Relaxed structures: Pm-3m CoGa(110) on P63/mmc Er(10-11)

10 cells of CoGa(110) on 5 of Er(10-11), with [2-21] along [1-10-1]; the film is strained by +2.4% and −3.1% in the plane and −0.1% along its normal. The learned potential PET-MAD placed the film on the substrate, for up to three pairs of terminations. DFT then relaxed up to 6 Å on each side of the interface, with the rest of the substrate held and the rest of the film rigid, and the same atoms of each slab alone.

The interface (60 Co, 50 Er and 60 Ga atoms), relaxed in r2SCAN+rVV10:
170
Lattice="-5.3527 -6.3231 0 12.4897 -6.3231 0 0 0 38.4" pbc="T T F"
Er 7.141 -11.631 7.171
Er -1.78 -5.308 7.171
Er 1.789 -5.308 7.171
Er 5.357 -5.308 7.171
Er 8.926 -5.308 7.171
Er -0.002 -8.241 7.61
Er 3.567 -8.241 7.61
Er 7.135 -8.241 7.61
Er 10.704 -8.241 7.61
Er 1.783 -1.918 7.61
Er 5.354 -10.152 9.818
Er 8.922 -10.152 9.818
Er 0.001 -3.829 9.818
Er 3.57 -3.829 9.818
Er 7.138 -3.829 9.818
Er -1.786 -6.756 10.289
Er 1.783 -6.756 10.289
Er 5.351 -6.756 10.289
Er 8.92 -6.756 10.289
Er -0.001 -0.433 10.289
Er 0 -8.644 12.656
Er 3.569 -8.644 12.656
Er 7.137 -8.644 12.656
Er -1.784 -2.321 12.656
Er 1.784 -2.321 12.656
Er 5.353 -11.554 13.106
Er -3.568 -5.231 13.106
Er 0 -5.231 13.106
Er 3.569 -5.231 13.106
Er 7.137 -5.231 13.106
Er -1.793 -7.117 15.411
Er 1.795 -7.126 15.446
Er 5.357 -7.077 15.409
Er 8.939 -7.073 15.408
Er 0.002 -0.786 15.442
Er 7.161 -10.035 15.729
Er -1.796 -3.768 15.729
Er 3.59 -10.03 15.758
Er 1.785 -3.793 15.757
Er 5.363 -3.748 15.812
Er 7.315 -5.608 18.243
Er 10.742 -5.493 18.155
Er -0.111 -5.664 18.279
Er -3.681 -5.551 18.305
Er 9.082 -8.493 18.441
Er 3.641 -5.55 18.394
Er -0.063 -2.371 18.399
Er 5.552 -8.48 18.498
Er 3.349 -2.208 18.466
Er 1.688 -8.595 18.609
Ga 1.37 -4.393 20.584
Ga -2.007 -6.375 20.712
Ga 9.032 -10.19 20.838
Co 6.589 -9.872 20.78
Ga 4.175 -9.614 20.779
Ga 7.527 -7.605 20.754
Co 5.105 -7.273 20.838
Co 0.414 -6.726 20.794
Ga 6.098 -5.069 20.836
Co -1.025 -4.126 20.773
Co 9.979 -7.942 20.887
Ga 2.765 -6.989 20.863
Co -4.431 -6.081 20.902
Ga 11.005 -5.782 20.948
Co 8.547 -5.453 20.872
Ga 4.791 -2.604 20.896
Co 1.837 -9.274 21.044
Co 3.712 -4.733 20.963
Co 2.327 -2.223 20.951
Ga -0.1 -1.896 21.07
Ga 5.892 -8.594 22.798
Ga -0.348 -5.412 22.773
Ga 7.334 -11.107 22.852
Co 4.93 -10.791 22.937
Co 8.293 -8.892 22.886
Co 3.5 -8.276 22.916
Ga 1.079 -7.934 22.893
Co -1.325 -7.609 22.91
Ga 9.269 -6.686 22.865
Co 6.858 -6.391 22.906
Ga 4.453 -6.044 22.884
Co 2.037 -5.719 22.901
Co -2.748 -5.116 22.894
Ga 7.881 -4.209 22.918
Ga 3.025 -3.504 22.897
Ga -1.791 -2.905 22.858
Ga 1.619 -0.984 22.907
Co 11.68 -6.987 23.025
Co 5.455 -3.842 22.968
Co 0.624 -3.238 22.957
Ga 9.016 -10.164 24.886
Co 6.613 -9.84 24.886
Ga 4.204 -9.529 24.902
Co 1.795 -9.214 24.909
Co 9.99 -7.954 24.903
Ga 7.584 -7.64 24.889
Co 5.181 -7.325 24.891
Ga 2.77 -6.998 24.891
Co 0.357 -6.677 24.891
Ga -2.042 -6.364 24.895
Co -4.451 -6.048 24.915
Ga 10.975 -5.723 24.927
Co 8.572 -5.432 24.913
Ga 6.162 -5.115 24.908
Co 3.749 -4.788 24.911
Ga 1.34 -4.482 24.905
Co -1.07 -4.166 24.891
Ga 4.734 -2.568 24.904
Co 2.326 -2.258 24.912
Ga -0.083 -1.957 24.921
Ga 7.321 -11.112 26.913
Co 4.912 -10.796 26.891
Co 8.302 -8.899 26.891
Ga 5.893 -8.583 26.913
Co 3.485 -8.267 26.891
Ga 1.076 -7.951 26.913
Co -1.333 -7.635 26.891
Co 11.692 -7.003 26.891
Ga 9.283 -6.686 26.913
Co 6.875 -6.37 26.891
Ga 4.466 -6.054 26.913
Co 2.057 -5.738 26.891
Ga -0.351 -5.421 26.913
Co -2.76 -5.106 26.891
Ga 7.856 -4.157 26.913
Co 5.447 -3.841 26.891
Ga 3.039 -3.524 26.913
Co 0.63 -3.209 26.891
Ga -1.779 -2.892 26.913
Ga 1.611 -0.995 26.913
Ga 9.014 -10.164 28.906
Co 6.606 -9.849 28.861
Ga 4.197 -9.532 28.906
Co 1.789 -9.216 28.861
Co 9.996 -7.952 28.861
Ga 7.587 -7.635 28.906
Co 5.179 -7.32 28.861
Ga 2.77 -7.003 28.906
Co 0.361 -6.687 28.861
Ga -2.048 -6.37 28.906
Co -4.456 -6.055 28.861
Ga 10.977 -5.738 28.906
Co 8.569 -5.423 28.861
Ga 6.16 -5.106 28.906
Co 3.751 -4.79 28.861
Ga 1.342 -4.473 28.906
Co -1.066 -4.158 28.861
Ga 4.732 -2.576 28.906
Co 2.324 -2.261 28.861
Ga -0.085 -1.944 28.906
Co 4.911 -10.796 30.788
Co 8.301 -8.899 30.788
Co 3.483 -8.267 30.788
Co -1.334 -7.634 30.788
Co 11.691 -7.002 30.788
Co 6.873 -6.37 30.788
Co 2.056 -5.737 30.788
Co -2.762 -5.105 30.788
Co 5.446 -3.84 30.788
Co 0.628 -3.208 30.788
Ga 7.32 -11.113 31.095
Ga 5.893 -8.583 31.095
Ga 1.076 -7.951 31.095
Ga 9.283 -6.686 31.095
Ga 4.466 -6.054 31.095
Ga -0.352 -5.422 31.095
Ga 7.856 -4.157 31.095
Ga 3.038 -3.525 31.095
Ga -1.779 -2.893 31.095
Ga 1.611 -0.996 31.095

The strained slab of Pm-3m CoGa(110) alone (60 Co and 60 Ga atoms), relaxed in r2SCAN+rVV10:
120
Lattice="-5.3527 -6.3231 0 12.4897 -6.3231 0 0 0 24" pbc="T T F"
Ga 9.008 -10.17 6.814
Ga 4.19 -9.537 6.814
Ga 7.58 -7.641 6.814
Ga 2.763 -7.008 6.814
Ga -2.055 -6.376 6.814
Ga 10.97 -5.744 6.814
Ga 6.153 -5.111 6.814
Ga 1.335 -4.479 6.814
Ga 4.725 -2.582 6.814
Ga -0.092 -1.95 6.814
Co 6.598 -9.853 7.121
Co 1.781 -9.221 7.121
Co 9.988 -7.956 7.121
Co 5.171 -7.324 7.121
Co 0.353 -6.691 7.121
Co -4.464 -6.059 7.121
Co 8.561 -5.427 7.121
Co 3.743 -4.795 7.121
Co -1.074 -4.162 7.121
Co 2.316 -2.265 7.121
Ga 7.311 -11.118 9.004
Co 4.903 -10.803 9.046
Co 8.293 -8.906 9.046
Ga 5.884 -8.589 9.004
Co 3.476 -8.274 9.046
Ga 1.067 -7.957 9.004
Co -1.342 -7.641 9.046
Co 11.683 -7.009 9.046
Ga 9.274 -6.692 9.004
Co 6.866 -6.377 9.046
Ga 4.457 -6.06 9.004
Co 2.048 -5.744 9.046
Ga -0.361 -5.428 9.004
Co -2.769 -5.112 9.046
Ga 7.847 -4.163 9.004
Co 5.438 -3.848 9.046
Ga 3.029 -3.531 9.004
Co 0.621 -3.215 9.046
Ga -1.788 -2.898 9.004
Ga 1.602 -1.001 9.004
Ga 9.008 -10.17 10.994
Co 6.599 -9.854 11.017
Ga 4.19 -9.537 10.994
Co 1.781 -9.221 11.017
Co 9.989 -7.957 11.017
Ga 7.58 -7.64 10.994
Co 5.172 -7.324 11.017
Ga 2.763 -7.008 10.994
Co 0.354 -6.692 11.017
Ga -2.055 -6.376 10.994
Co -4.463 -6.06 11.017
Ga 10.97 -5.744 10.994
Co 8.562 -5.428 11.017
Ga 6.153 -5.111 10.994
Co 3.744 -4.795 11.017
Ga 1.335 -4.479 10.994
Co -1.073 -4.163 11.017
Ga 4.725 -2.582 10.994
Co 2.317 -2.266 11.017
Ga -0.092 -1.95 10.994
Ga 7.313 -11.118 13.004
Co 4.904 -10.802 12.981
Co 8.294 -8.905 12.981
Ga 5.885 -8.589 13.004
Co 3.477 -8.273 12.981
Ga 1.068 -7.956 13.004
Co -1.341 -7.641 12.981
Co 11.684 -7.008 12.981
Ga 9.275 -6.692 13.004
Co 6.867 -6.376 12.981
Ga 4.458 -6.059 13.004
Co 2.049 -5.744 12.981
Ga -0.36 -5.427 13.004
Co -2.768 -5.111 12.981
Ga 7.848 -4.162 13.004
Co 5.439 -3.847 12.981
Ga 3.03 -3.53 13.004
Co 0.622 -3.214 12.981
Ga -1.787 -2.898 13.004
Ga 1.603 -1.001 13.004
Ga 9.006 -10.17 14.997
Co 6.598 -9.854 14.951
Ga 4.189 -9.538 14.997
Co 1.78 -9.222 14.951
Co 9.988 -7.958 14.951
Ga 7.579 -7.641 14.997
Co 5.17 -7.325 14.951
Ga 2.761 -7.008 14.997
Co 0.353 -6.693 14.951
Ga -2.056 -6.376 14.997
Co -4.465 -6.061 14.951
Ga 10.969 -5.744 14.997
Co 8.56 -5.428 14.951
Ga 6.151 -5.111 14.997
Co 3.743 -4.796 14.951
Ga 1.334 -4.479 14.997
Co -1.074 -4.164 14.951
Ga 4.724 -2.582 14.997
Co 2.316 -2.267 14.951
Ga -0.093 -1.95 14.997
Co 4.902 -10.802 16.879
Co 8.293 -8.905 16.879
Co 3.475 -8.272 16.879
Co -1.342 -7.64 16.879
Co 11.683 -7.008 16.879
Co 6.865 -6.375 16.879
Co 2.048 -5.743 16.879
Co -2.77 -5.111 16.879
Co 5.438 -3.846 16.879
Co 0.62 -3.214 16.879
Ga 7.312 -11.118 17.186
Ga 5.885 -8.589 17.186
Ga 1.067 -7.957 17.186
Ga 9.275 -6.692 17.186
Ga 4.457 -6.06 17.186
Ga -0.36 -5.427 17.186
Ga 7.847 -4.163 17.186
Ga 3.03 -3.531 17.186
Ga -1.788 -2.898 17.186
Ga 1.603 -1.001 17.186
